Relaxed structures from a DFT study of Br on C's site in SiC (P63mc)

They can include metastable forms and reference structures, such as a clean host or a free molecule. Learned potentials proposed many of the starting structures, and made any amorphous part.

A periodic cell (BrC91Si92, charge +3), relaxed in r2SCAN:
184
Lattice="1.5389 7.9964 10.0772 10.7724 7.9964 0 -9.2335 10.6619 0" pbc="T T T"
Si 6.155 5.34 0.005
Si -4.617 7.996 -0.001
Si -1.545 7.989 0.008
Si 1.544 7.99 0.008
Si -3.081 10.656 0.002
Si -0.002 10.658 0.006
Si 3.077 10.658 0.001
Si -4.615 13.325 0.001
Si -1.538 13.324 0.004
Si 1.54 13.323 0.004
Si 4.624 13.321 0.005
Si 3.083 15.991 0.001
C 1.561 2.677 1.841
C 9.208 10.674 1.84
C 1.539 18.63 1.841
C -0.001 5.327 1.894
C 3.083 5.33 1.884
C -4.62 7.996 1.886
C -1.54 7.992 1.891
C 1.541 7.992 1.891
C 4.619 7.997 1.884
C 7.696 7.996 1.892
C -6.158 10.662 1.893
C -3.079 10.66 1.887
C -0.002 10.661 1.887
C 3.075 10.661 1.885
C 6.152 10.664 1.881
C -4.614 13.329 1.888
C -1.537 13.325 1.885
C 1.539 13.323 1.886
C 4.616 13.324 1.888
C 7.688 13.327 1.883
C -3.075 15.995 1.889
C 0.002 15.986 1.883
C 3.076 15.989 1.887
Si 10.771 9.772 2.06
Si -1.549 4.458 2.496
Si 1.547 4.458 2.496
Si -3.082 7.112 2.513
Si 0 7.112 2.517
Si 3.082 7.112 2.512
Si 6.15 7.107 2.517
Si -4.613 9.769 2.516
Si -1.539 9.771 2.516
Si 1.536 9.772 2.515
Si 4.609 9.773 2.51
Si 7.675 9.771 2.495
Si -6.138 12.436 2.499
Si -3.071 12.434 2.513
Si 0.001 12.435 2.519
Si 3.077 12.435 2.517
Si 6.15 12.439 2.514
Si -4.61 15.107 2.514
Si -1.541 15.098 2.513
Si 1.539 15.094 2.515
Si 4.62 15.098 2.514
Si -0.011 17.753 2.497
Si 3.088 17.754 2.499
C 1.56 4.479 4.408
C 0 7.107 4.41
C 3.084 7.125 4.407
C -4.619 9.775 4.41
C -1.54 9.771 4.408
C 1.532 9.771 4.408
C 4.598 9.773 4.405
C 7.652 9.771 4.407
C -6.114 12.439 4.41
C -3.06 12.428 4.407
C 0.003 12.434 4.411
C 3.076 12.434 4.411
C 6.149 12.439 4.412
C 9.211 12.476 4.407
C -4.608 15.108 4.411
C -1.55 15.087 4.408
C 1.539 15.092 4.413
C 4.629 15.09 4.409
C 7.688 15.123 4.407
C -0.022 17.731 4.409
C 3.098 17.733 4.411
C -3.077 17.771 4.411
Br 1.538 20.433 4.4
Si -1.54 8.002 5.035
Si 1.538 8.003 5.033
Si 4.619 8.004 5.036
Si -3.073 10.654 5.037
Si -0.004 10.658 5.032
Si 3.062 10.661 5.032
Si 6.092 10.671 5.04
Si -4.55 13.336 5.044
Si -1.53 13.314 5.037
Si 1.539 13.312 5.037
Si 4.608 13.321 5.038
Si 7.651 13.378 5.043
Si -0.021 15.928 5.044
Si 3.099 15.93 5.044
Si -6.113 16.042 5.041
Si -3.071 15.994 5.042
Si 6.152 15.999 5.04
Si -0.002 5.353 5.052
Si -1.558 18.647 5.055
Si 4.636 18.648 5.055
Si 8.87 10.871 5.185
Si -7.333 13.537 5.186
Si 1.538 18.237 5.188
C 1.539 7.995 6.919
C -3.08 10.659 6.921
C -0.003 10.661 6.919
C 3.076 10.662 6.919
C 6.151 10.662 6.927
C -4.608 13.327 6.929
C -1.538 13.325 6.922
C 1.54 13.326 6.924
C 4.617 13.327 6.924
C 7.689 13.333 6.929
C 10.771 13.33 6.924
C -6.147 15.997 6.926
C -3.076 15.992 6.927
C -0.002 15.982 6.931
C 3.08 15.983 6.931
C 6.155 15.995 6.925
C 9.23 15.992 6.92
C -4.614 18.66 6.921
C -1.542 18.655 6.928
C 4.618 18.655 6.928
C 1.537 18.634 6.963
C -0.02 21.335 6.961
C 3.097 21.334 6.962
Si -0.005 8.885 7.538
Si 3.08 8.885 7.538
Si -1.545 11.55 7.542
Si 1.535 11.55 7.539
Si 4.611 11.555 7.547
Si -7.69 16.884 7.546
Si 7.653 11.575 7.604
Si -3.067 14.217 7.562
Si -0.001 14.201 7.561
Si 3.079 14.203 7.562
Si 6.148 14.224 7.561
Si 9.228 14.226 7.56
Si 1.539 16.829 7.606
Si -4.607 16.888 7.561
Si -1.542 16.872 7.565
Si 4.621 16.873 7.565
Si 7.694 16.882 7.556
Si -3.085 19.546 7.562
Si -0.024 19.532 7.574
Si 3.1 19.531 7.574
Si 6.164 19.543 7.561
Si 1.539 22.238 7.571
Si 4.66 22.234 7.603
C 3.081 8.882 9.435
C -1.556 11.559 9.434
C 1.538 11.553 9.436
C 4.632 11.558 9.436
C 10.769 16.879 9.434
C 6.151 19.545 9.45
C 1.539 22.208 9.45
C 3.079 24.858 9.434
C -3.079 14.217 9.452
C 0 14.212 9.454
C 3.079 14.211 9.455
C 6.157 14.219 9.451
C 9.235 14.216 9.452
C -4.617 16.882 9.453
C -1.538 16.878 9.453
C 1.538 16.871 9.473
C 4.615 16.879 9.454
C 7.695 16.882 9.45
C -3.078 19.548 9.453
C -0.002 19.545 9.452
C 3.074 19.544 9.452
C -1.541 22.217 9.472
C 4.624 22.211 9.47
Si 1.538 7.97 10.004
Si -0.025 10.676 10.004
Si 3.1 10.675 10.005
Si -1.544 13.332 10.07
Si 1.539 13.329 10.071
Si 4.622 13.333 10.071
Si 6.157 15.994 10.074
Si 9.23 15.992 10.068
Si -4.614 18.656 10.07
Si 7.687 18.658 10.067
Si 1.536 23.984 10.071

A periodic cell (BrC91Si92, charge +1), relaxed in r2SCAN:
184
Lattice="1.5389 7.9964 10.0772 10.7724 7.9964 0 -9.2335 10.6619 0" pbc="T T T"
Si -4.616 7.997 -0.001
Si -1.542 7.991 0.003
Si 1.538 7.993 0.003
Si -3.08 10.658 0.002
Si 3.076 10.66 0
Si 4.621 13.324 -0.001
C 9.212 10.673 1.848
C 1.539 18.634 1.849
C 1.558 2.677 1.851
C 0.001 5.33 1.886
C 3.082 5.331 1.887
C -4.621 7.995 1.886
C -1.542 7.991 1.889
C 1.541 7.993 1.889
C 4.618 7.999 1.886
C 7.692 7.994 1.877
C -6.157 10.664 1.885
C -3.08 10.659 1.889
C -0.003 10.659 1.885
C 3.076 10.66 1.885
C 6.154 10.663 1.88
C -4.615 13.33 1.885
C -1.538 13.326 1.881
C 1.539 13.322 1.881
C 4.614 13.325 1.881
C 7.689 13.327 1.882
C -3.075 15.994 1.887
C 0.002 15.988 1.883
C 3.077 15.99 1.884
Si 10.771 9.773 2.149
Si -1.543 4.459 2.506
Si 1.544 4.459 2.504
Si -3.083 7.11 2.521
Si 0 7.112 2.518
Si 3.082 7.114 2.516
Si 6.152 7.106 2.518
Si -4.615 9.77 2.518
Si -1.54 9.769 2.516
Si 1.536 9.773 2.516
Si 4.613 9.775 2.519
Si 7.679 9.765 2.505
Si -6.139 12.436 2.504
Si -3.072 12.436 2.514
Si 0 12.435 2.514
Si 3.077 12.435 2.516
Si 6.149 12.44 2.515
Si -4.61 15.107 2.516
Si -1.54 15.098 2.517
Si 1.54 15.094 2.514
Si 4.618 15.097 2.519
Si -0.014 17.758 2.504
Si 3.09 17.758 2.506
C 1.56 4.486 4.406
C 0.002 7.111 4.411
C 3.086 7.127 4.41
C 7.646 9.75 4.396
C -4.619 9.775 4.411
C -1.541 9.769 4.408
C 1.532 9.773 4.408
C 4.603 9.778 4.412
C -6.108 12.436 4.407
C -3.06 12.429 4.407
C 0 12.43 4.408
C 3.074 12.432 4.41
C 6.135 12.447 4.402
C 9.224 12.502 4.394
C -4.604 15.109 4.411
C -1.542 15.085 4.411
C 1.541 15.079 4.404
C 4.623 15.089 4.411
C 7.682 15.119 4.412
C -0.042 17.733 4.398
C 3.123 17.729 4.398
C -3.078 17.769 4.412
Br 1.505 20.42 4.463
Si -0.004 5.348 5.045
Si -1.544 7.996 5.034
Si 1.539 8.003 5.034
Si 4.623 8.009 5.037
Si -3.077 10.654 5.035
Si -0.006 10.658 5.031
Si 3.067 10.659 5.033
Si -4.56 13.334 5.043
Si -1.53 13.317 5.035
Si 1.537 13.31 5.034
Si 4.608 13.322 5.035
Si 3.086 15.947 5.05
Si -6.117 16.035 5.041
Si -3.066 15.995 5.039
Si 6.148 15.996 5.039
Si 4.63 18.648 5.049
Si -1.55 18.651 5.047
Si 6.125 10.681 5.052
Si 7.659 13.351 5.051
Si -0.002 15.948 5.051
Si -7.339 13.534 5.178
Si 1.539 18.101 5.237
Si 8.721 10.96 5.252
C 1.539 7.996 6.92
C -3.084 10.657 6.92
C -0.007 10.66 6.919
C 3.068 10.662 6.921
C 6.129 10.654 6.939
C -4.602 13.327 6.93
C -1.539 13.321 6.921
C 1.538 13.325 6.924
C 4.616 13.322 6.924
C 10.77 13.326 6.923
C 7.683 13.356 6.941
C -6.145 16.003 6.927
C -3.075 15.992 6.925
C -0.016 15.971 6.94
C 3.091 15.972 6.939
C 6.149 15.998 6.925
C 9.231 15.993 6.92
C -4.611 18.658 6.923
C -1.536 18.657 6.928
C 4.611 18.659 6.927
C 1.537 18.645 6.979
C -0.004 21.325 6.982
C 3.104 21.339 6.96
Si -0.005 8.883 7.538
Si 3.082 8.885 7.54
Si -1.549 11.548 7.541
Si 1.532 11.55 7.54
Si -7.692 16.882 7.545
Si 4.606 11.55 7.55
Si 7.658 11.573 7.555
Si -3.066 14.216 7.559
Si -0.005 14.203 7.562
Si 3.081 14.202 7.562
Si 6.146 14.227 7.563
Si 9.226 14.223 7.557
Si 1.538 16.836 7.567
Si -4.607 16.888 7.557
Si -1.54 16.874 7.563
Si 4.615 16.875 7.563
Si 7.69 16.879 7.551
Si -3.082 19.549 7.562
Si -0.005 19.545 7.574
Si 3.082 19.543 7.569
Si 6.159 19.545 7.556
Si 1.538 22.218 7.566
Si 4.657 22.234 7.585
C 3.079 8.885 9.437
C -1.554 11.556 9.434
C 1.536 11.551 9.437
C 4.623 11.559 9.443
C 9.234 14.215 9.45
C 7.692 16.882 9.446
C 10.768 16.88 9.435
C 6.151 19.546 9.447
C 3.078 24.863 9.435
C -3.078 14.218 9.451
C -0.001 14.209 9.454
C 3.077 14.211 9.455
C 6.151 14.221 9.455
C -4.615 16.884 9.451
C -1.539 16.879 9.455
C 1.537 16.867 9.46
C 4.613 16.882 9.454
C -3.076 19.548 9.454
C -0.005 19.543 9.459
C 3.076 19.546 9.452
C -1.548 22.221 9.454
C 1.539 22.211 9.451
C 4.624 22.215 9.46
Si 1.537 7.974 10.018
Si -0.023 10.672 10.018
Si 3.094 10.674 10.02
Si -1.544 13.33 10.072
Si 1.538 13.328 10.069
Si 4.618 13.333 10.074
Si 7.691 13.331 10.076
Si 6.153 15.995 10.075
Si 9.227 15.99 10.064
Si -4.614 18.659 10.068
Si 1.535 18.651 10.075
Si 7.687 18.657 10.069
Si -3.075 21.326 10.072
Si -0.006 21.324 10.071
Si 3.078 21.322 10.075
Si 1.536 23.985 10.072
Si 4.621 23.989 10.075

A periodic cell (BrC91Si92, charge -1), relaxed in r2SCAN:
184
Lattice="1.5389 7.9964 10.0772 10.7724 7.9964 0 -9.2335 10.6619 0" pbc="T T T"
Si -4.617 7.991 -0.001
Si -1.547 7.986 0.006
Si 1.543 7.988 0.005
Si 4.616 7.996 0
Si -3.081 10.659 0.003
Si -0.004 10.659 0.003
Si 3.081 10.662 0
Si 1.537 13.333 -0.001
Si -0.001 1.774 1.754
C 1.601 2.7 1.879
C 0.005 5.324 1.879
C 3.084 5.337 1.889
C -4.62 7.995 1.885
C -1.541 7.989 1.89
C 1.542 7.993 1.888
C 4.622 8.001 1.887
C 7.702 7.993 1.878
C -6.164 10.662 1.895
C -3.081 10.654 1.89
C -0.002 10.657 1.885
C 3.075 10.661 1.883
C 6.149 10.66 1.876
C 9.17 10.696 1.869
C -4.61 13.325 1.885
C -1.539 13.322 1.877
C 1.539 13.324 1.883
C 4.615 13.323 1.873
C 7.689 13.329 1.879
C -3.077 15.993 1.885
C -0.003 15.981 1.884
C 3.082 15.983 1.884
C 1.538 18.582 1.878
Si -1.546 4.443 2.513
Si 1.553 4.443 2.508
Si -3.085 7.1 2.524
Si 0.001 7.099 2.515
Si 3.087 7.111 2.513
Si 6.163 7.107 2.512
Si -4.622 9.77 2.518
Si -1.542 9.765 2.516
Si 1.539 9.771 2.515
Si 4.619 9.777 2.523
Si 7.689 9.776 2.512
Si -6.148 12.449 2.507
Si -3.075 12.435 2.506
Si -0.002 12.436 2.509
Si 3.079 12.437 2.512
Si 6.151 12.436 2.51
Si -4.614 15.103 2.511
Si -1.542 15.097 2.505
Si 1.539 15.103 2.509
Si 4.618 15.095 2.509
Si 0.004 17.754 2.506
Si 3.069 17.754 2.51
C 1.565 4.477 4.421
C 0.005 7.108 4.407
C 3.089 7.122 4.406
C 7.646 9.727 4.39
C -4.619 9.771 4.412
C -1.542 9.765 4.405
C 1.534 9.773 4.404
C 4.61 9.783 4.412
C -6.106 12.43 4.421
C -3.059 12.427 4.405
C 0 12.433 4.401
C 3.071 12.436 4.403
C 6.116 12.454 4.385
C 9.247 12.501 4.389
C -4.606 15.102 4.411
C -1.546 15.085 4.405
C 1.54 15.096 4.406
C 4.624 15.091 4.407
C 7.679 15.101 4.412
C -0.019 17.728 4.421
C 3.107 17.728 4.421
C -3.072 17.762 4.406
Br 1.492 20.462 4.38
Si -0.006 5.342 5.045
Si -1.552 7.982 5.024
Si 1.539 8 5.03
Si 4.63 8.012 5.025
Si -3.074 10.65 5.033
Si -0.004 10.655 5.028
Si 3.075 10.658 5.029
Si -4.563 13.328 5.042
Si -1.53 13.314 5.033
Si 1.538 13.317 5.025
Si 4.609 13.318 5.031
Si -0.016 15.944 5.041
Si 3.099 15.943 5.042
Si -6.122 16.029 5.042
Si -3.072 15.994 5.035
Si 6.158 15.985 5.037
Si -1.551 18.656 5.047
Si 6.163 10.698 5.072
Si 7.662 13.294 5.073
Si 4.634 18.646 5.055
Si 1.544 18.321 5.161
Si 3.371 21.486 5.159
Si 8.624 11.012 5.304
C 1.54 7.993 6.91
C -3.081 10.656 6.917
C -0.007 10.661 6.907
C 3.064 10.662 6.91
C -4.599 13.327 6.93
C -1.535 13.322 6.917
C 1.538 13.333 6.903
C 4.614 13.322 6.922
C 10.768 13.327 6.926
C -6.145 15.998 6.927
C -3.071 15.99 6.924
C -0.002 15.98 6.931
C 3.078 15.98 6.931
C 6.144 15.999 6.924
C 9.227 15.991 6.901
C -4.608 18.648 6.904
C -1.54 18.657 6.932
C 4.618 18.658 6.933
C 6.103 10.642 6.957
C 7.679 13.378 6.96
C 1.542 18.622 6.965
C 0.022 21.309 7.004
C 3.109 21.336 6.963
Si -0.012 8.878 7.529
Si 3.09 8.879 7.531
Si 1.533 11.557 7.53
Si 7.655 11.569 7.505
Si -1.542 11.544 7.554
Si 4.596 11.542 7.569
Si -3.062 14.215 7.56
Si 0.001 14.202 7.557
Si 3.08 14.2 7.557
Si 6.146 14.227 7.571
Si 9.221 14.226 7.562
Si 1.539 16.837 7.595
Si -7.695 16.884 7.558
Si -4.609 16.887 7.556
Si -1.539 16.879 7.561
Si 4.616 16.876 7.562
Si 7.693 16.873 7.55
Si -3.093 19.548 7.566
Si -0.006 19.545 7.573
Si 3.089 19.54 7.57
Si 6.166 19.543 7.56
Si 1.536 22.219 7.571
Si 4.655 22.232 7.589
C 3.118 8.863 9.396
C -1.538 11.545 9.43
C 1.533 11.59 9.395
C 4.598 11.55 9.448
C -3.073 14.213 9.449
C -0.003 14.214 9.449
C 3.078 14.218 9.449
C 7.688 16.878 9.445
C 10.733 16.86 9.394
C 6.156 19.546 9.448
C -1.557 22.216 9.445
C 3.079 24.886 9.438
C 6.143 14.22 9.461
C 9.232 14.21 9.453
C -4.611 16.878 9.451
C -1.539 16.879 9.454
C 1.537 16.87 9.471
C 4.612 16.883 9.453
C -3.074 19.542 9.46
C -0.001 19.539 9.46
C 3.076 19.547 9.453
C 1.542 22.216 9.457
C 4.624 22.218 9.462
Si 0.046 10.63 10.05
Si 1.539 8.066 10.052
Si 3.019 10.629 10.054
Si -1.536 13.311 10.071
Si 1.54 13.325 10.06
Si 4.611 13.315 10.074
Si 7.688 13.32 10.067
Si 9.232 15.987 10.058
Si -4.615 18.658 10.065
Si 7.706 18.657 10.068
Si -3.091 21.332 10.064
Si -0.016 21.332 10.06
Si 6.161 21.323 10.074
Si 1.546 24 10.07
Si 4.61 24.004 10.072

A periodic cell (BrC91Si92, atomic moments summing to 0.4 μB), relaxed in r2SCAN:
184
Lattice="1.5389 7.9964 10.0772 10.7724 7.9964 0 -9.2335 10.6619 0" pbc="T T T"
Si 6.151 5.333 0.001
Si -4.617 7.996 0.002
Si -1.542 7.991 0.003
Si 1.538 7.993 0.004
Si 4.614 7.999 0
Si -3.08 10.66 0.004
Si 3.078 10.662 0.002
Si 1.54 13.327 0
Si 4.621 13.326 0
C 1.59 2.697 1.861
C 0.002 5.327 1.889
C 3.085 5.337 1.889
C -4.622 7.998 1.888
C -1.542 7.991 1.89
C 1.54 7.993 1.891
C 4.62 8 1.887
C 7.695 7.997 1.879
Si 10.772 9.774 1.905
C -6.159 10.667 1.888
C -3.081 10.659 1.891
C -0.003 10.659 1.885
C 3.074 10.662 1.887
C 6.149 10.664 1.88
C 9.18 10.692 1.855
C -4.611 13.33 1.887
C -1.538 13.325 1.883
C 1.538 13.323 1.881
C 4.615 13.326 1.881
C 7.687 13.332 1.883
C -3.076 15.995 1.89
C -0.002 15.983 1.883
C 3.08 15.988 1.883
C 1.538 18.598 1.857
Si -1.548 4.452 2.51
Si 1.55 4.453 2.508
Si -3.086 7.11 2.521
Si -0.001 7.108 2.519
Si 3.083 7.114 2.515
Si 6.157 7.109 2.518
Si -4.62 9.773 2.52
Si -1.541 9.768 2.517
Si 1.535 9.772 2.517
Si 4.613 9.776 2.518
Si 7.681 9.774 2.507
Si -6.143 12.445 2.508
Si -3.074 12.437 2.513
Si -0.001 12.436 2.514
Si 3.077 12.438 2.515
Si 6.15 12.44 2.514
Si -4.611 15.107 2.517
Si -1.539 15.098 2.519
Si 1.54 15.097 2.512
Si 4.616 15.099 2.52
Si -0.007 17.756 2.507
Si 3.082 17.759 2.511
C 1.562 4.483 4.415
C 0.001 7.111 4.412
C 3.085 7.124 4.41
C 7.643 9.748 4.396
C -4.619 9.777 4.414
C -1.542 9.77 4.408
C 1.532 9.774 4.409
C 4.602 9.778 4.41
C -6.112 12.441 4.416
C -3.065 12.43 4.409
C 0 12.432 4.407
C 3.074 12.435 4.408
C 6.135 12.446 4.401
C 9.228 12.504 4.396
C -4.606 15.109 4.414
C -1.541 15.085 4.412
C 1.54 15.08 4.399
C 4.619 15.091 4.413
C 7.68 15.117 4.412
C -0.049 17.733 4.396
C 3.13 17.735 4.398
C -3.077 17.768 4.412
Br 1.502 20.413 4.4
Si -0.003 5.348 5.047
Si -1.548 7.995 5.032
Si 1.538 8.002 5.034
Si 4.625 8.008 5.033
Si -3.077 10.655 5.036
Si -0.006 10.659 5.032
Si 3.069 10.662 5.033
Si -4.566 13.335 5.043
Si -1.532 13.318 5.035
Si 1.537 13.317 5.03
Si 4.609 13.324 5.035
Si -6.121 16.032 5.042
Si -3.065 15.994 5.038
Si 6.146 15.995 5.038
Si -1.548 18.652 5.044
Si 4.627 18.651 5.049
Si 6.13 10.68 5.052
Si 7.661 13.343 5.054
Si 0.005 15.957 5.054
Si 3.075 15.959 5.055
Si 8.738 10.951 5.248
Si 1.54 18.087 5.248
Si 3.364 21.491 5.155
C 1.539 7.996 6.918
C -3.084 10.658 6.921
C -0.006 10.661 6.917
C 3.07 10.663 6.918
C 6.131 10.654 6.94
C -4.605 13.33 6.93
C -1.539 13.321 6.921
C 1.538 13.33 6.917
C 4.616 13.323 6.924
C 10.769 13.329 6.925
C 7.684 13.354 6.944
C -6.145 16.002 6.927
C -3.076 15.993 6.926
C -0.018 15.973 6.945
C 3.094 15.973 6.945
C 6.149 15.998 6.926
C 9.228 15.992 6.915
C -4.61 18.657 6.916
C -1.536 18.657 6.929
C 4.613 18.659 6.93
C 1.54 18.653 6.994
C -0.002 21.327 6.993
C 3.103 21.34 6.958
Si -0.008 8.882 7.538
Si 3.084 8.884 7.539
Si -1.547 11.548 7.547
Si 1.533 11.556 7.538
Si 4.608 11.55 7.557
Si 7.661 11.571 7.559
Si -3.066 14.217 7.56
Si -0.005 14.204 7.563
Si 3.082 14.204 7.563
Si 6.146 14.227 7.564
Si 9.226 14.224 7.561
Si 1.538 16.842 7.563
Si -7.693 16.883 7.551
Si -4.608 16.889 7.558
Si -1.541 16.875 7.565
Si 4.616 16.875 7.565
Si 7.691 16.879 7.552
Si -3.082 19.548 7.562
Si -0.005 19.544 7.576
Si 3.085 19.543 7.572
Si 6.158 19.546 7.558
Si 1.538 22.224 7.57
Si 4.651 22.233 7.587
C 3.095 8.876 9.422
C -1.549 11.552 9.432
C 1.535 11.569 9.423
C 4.616 11.556 9.441
C 7.69 16.881 9.447
C 10.752 16.871 9.422
C 6.153 19.547 9.448
C 3.078 24.872 9.434
C -3.076 14.217 9.452
C -0.002 14.211 9.456
C 3.077 14.213 9.456
C 6.15 14.221 9.457
C 9.232 14.213 9.452
C -4.614 16.883 9.453
C -1.541 16.881 9.457
C 1.537 16.867 9.464
C 4.614 16.884 9.456
C -3.075 19.547 9.455
C -0.004 19.544 9.462
C 3.079 19.548 9.456
C -1.551 22.219 9.461
C 1.54 22.212 9.454
C 4.624 22.217 9.461
Si 1.538 8.006 10.037
Si 0.002 10.658 10.035
Si 3.068 10.659 10.038
Si -1.541 13.323 10.072
Si 1.539 13.328 10.071
Si 4.615 13.327 10.075
Si 9.228 15.99 10.065
Si 1.536 18.649 10.075
Si -4.614 18.661 10.069
Si 7.693 18.658 10.069
Si -3.083 21.327 10.074
Si -0.008 21.326 10.073
Si 1.541 23.991 10.073
Si 4.616 23.996 10.076

A periodic cell (BrC91Si92, charge +2, atomic moments summing to 0.4 μB), relaxed in r2SCAN:
184
Lattice="1.5389 7.9964 10.0772 10.7724 7.9964 0 -9.2335 10.6619 0" pbc="T T T"
Si 6.152 5.335 0.002
Si -4.615 7.994 -0.001
Si -1.543 7.989 0.009
Si 1.545 7.991 0.008
Si 4.618 7.997 -0.001
Si -3.079 10.655 0.004
Si -0.003 10.659 0.006
Si 3.077 10.659 0.001
Si 1.539 13.326 0.003
Si 4.624 13.322 0.002
C 1.56 2.676 1.845
C 9.21 10.674 1.84
C 1.539 18.63 1.844
C 0.004 5.331 1.886
C 3.083 5.33 1.886
C -4.618 7.994 1.886
C -1.539 7.992 1.892
C 1.544 7.994 1.892
C 4.62 7.999 1.887
C 7.696 7.992 1.885
C -6.158 10.66 1.894
C -3.079 10.659 1.889
C -0.001 10.66 1.888
C 3.077 10.661 1.884
C 6.155 10.662 1.879
C -4.616 13.327 1.888
C -1.538 13.324 1.882
C 1.54 13.324 1.885
C 4.616 13.324 1.882
C 7.692 13.325 1.881
C -3.075 15.994 1.89
C 0.002 15.986 1.884
C 3.077 15.988 1.886
Si 10.771 9.772 2.101
Si -1.541 4.459 2.504
Si 1.546 4.458 2.499
Si -3.08 7.108 2.52
Si 0.003 7.113 2.52
Si 3.084 7.112 2.516
Si 6.152 7.106 2.519
Si -4.612 9.767 2.518
Si -1.539 9.77 2.518
Si 1.539 9.774 2.518
Si 4.613 9.775 2.518
Si 7.678 9.765 2.503
Si -6.139 12.435 2.502
Si -3.071 12.435 2.512
Si 0.001 12.436 2.515
Si 3.078 12.435 2.515
Si 6.15 12.439 2.513
Si -4.609 15.106 2.515
Si -1.542 15.097 2.511
Si 1.539 15.094 2.514
Si 4.621 15.096 2.513
Si -0.012 17.753 2.498
Si 3.087 17.753 2.502
C 1.563 4.477 4.409
C 0.003 7.109 4.412
C 3.086 7.125 4.41
C 7.643 9.748 4.392
C -4.621 9.776 4.411
C -1.541 9.77 4.41
C 1.53 9.773 4.41
C 4.596 9.776 4.41
C -6.112 12.437 4.411
C -3.059 12.428 4.407
C 0.003 12.434 4.408
C 3.075 12.434 4.409
C 6.138 12.446 4.4
C 9.227 12.496 4.393
C -4.607 15.104 4.412
C -1.55 15.085 4.406
C 1.54 15.093 4.412
C 4.63 15.09 4.407
C 7.685 15.123 4.411
C -0.019 17.729 4.409
C 3.101 17.73 4.41
C -3.076 17.768 4.413
Br 1.49 20.465 4.425
Si -0.005 5.349 5.046
Si -1.542 7.997 5.034
Si 1.539 8.003 5.033
Si 4.622 8.009 5.036
Si -3.075 10.653 5.035
Si -0.005 10.658 5.03
Si 3.064 10.66 5.031
Si 6.114 10.677 5.048
Si -4.553 13.332 5.042
Si -1.529 13.313 5.035
Si 1.54 13.312 5.034
Si 4.61 13.319 5.034
Si -0.02 15.932 5.042
Si 3.101 15.931 5.043
Si -6.114 16.039 5.04
Si -3.071 15.994 5.04
Si 6.155 15.997 5.04
Si -1.555 18.652 5.05
Si 7.657 13.356 5.051
Si 4.635 18.647 5.055
Si -7.353 13.522 5.175
Si 1.541 18.26 5.177
Si 8.684 10.979 5.267
C 1.54 7.994 6.921
C -3.081 10.658 6.92
C -0.004 10.662 6.919
C 3.072 10.662 6.92
C 6.135 10.653 6.939
C -4.604 13.326 6.928
C -1.536 13.325 6.92
C 1.54 13.327 6.921
C 4.617 13.326 6.923
C 10.77 13.326 6.924
C 7.687 13.351 6.942
C -6.144 15.996 6.926
C -3.073 15.991 6.926
C 0 15.982 6.929
C 3.08 15.983 6.93
C 6.151 15.997 6.925
C 9.232 15.993 6.92
C -4.612 18.656 6.923
C -1.537 18.656 6.929
C 4.616 18.656 6.929
C 1.541 18.629 6.961
C 0 21.323 6.988
C 3.103 21.334 6.96
Si -0.004 8.884 7.537
Si 3.082 8.884 7.539
Si -1.546 11.549 7.541
Si 1.535 11.551 7.538
Si 4.609 11.551 7.549
Si -7.691 16.88 7.545
Si 7.658 11.572 7.575
Si -3.065 14.216 7.561
Si 0 14.203 7.56
Si 3.081 14.203 7.56
Si 6.149 14.226 7.564
Si 9.227 14.225 7.561
Si 1.54 16.833 7.603
Si -4.606 16.887 7.56
Si -1.539 16.875 7.564
Si 4.62 16.873 7.565
Si 7.693 16.879 7.555
Si -3.085 19.547 7.565
Si -0.014 19.539 7.576
Si 3.096 19.534 7.574
Si 6.164 19.542 7.56
Si 1.537 22.226 7.572
Si 4.66 22.231 7.597
C 3.081 8.882 9.437
C -1.555 11.557 9.432
C 1.537 11.553 9.435
C 4.627 11.559 9.44
C 7.696 16.88 9.449
C 10.77 16.879 9.434
C 6.152 19.545 9.449
C 3.08 24.859 9.435
C -3.077 14.216 9.45
C -0.001 14.212 9.452
C 3.08 14.214 9.452
C 6.154 14.22 9.456
C 9.236 14.213 9.453
C -4.615 16.881 9.454
C -1.537 16.878 9.454
C 1.539 16.871 9.474
C 4.616 16.881 9.455
C -3.076 19.545 9.457
C -0.002 19.542 9.458
C 3.075 19.546 9.452
C -1.549 22.219 9.467
C 1.541 22.21 9.454
C 4.625 22.212 9.466
Si 1.538 7.971 10.009
Si -0.024 10.674 10.01
Si 3.097 10.675 10.011
Si -1.542 13.33 10.071
Si 1.541 13.33 10.068
Si 4.621 13.333 10.073
Si 9.231 15.988 10.066
Si -4.613 18.656 10.071
Si 7.689 18.656 10.069
Si -3.076 21.325 10.076
Si -0.006 21.325 10.073
Si 1.537 23.984 10.072
Si 4.622 23.987 10.076
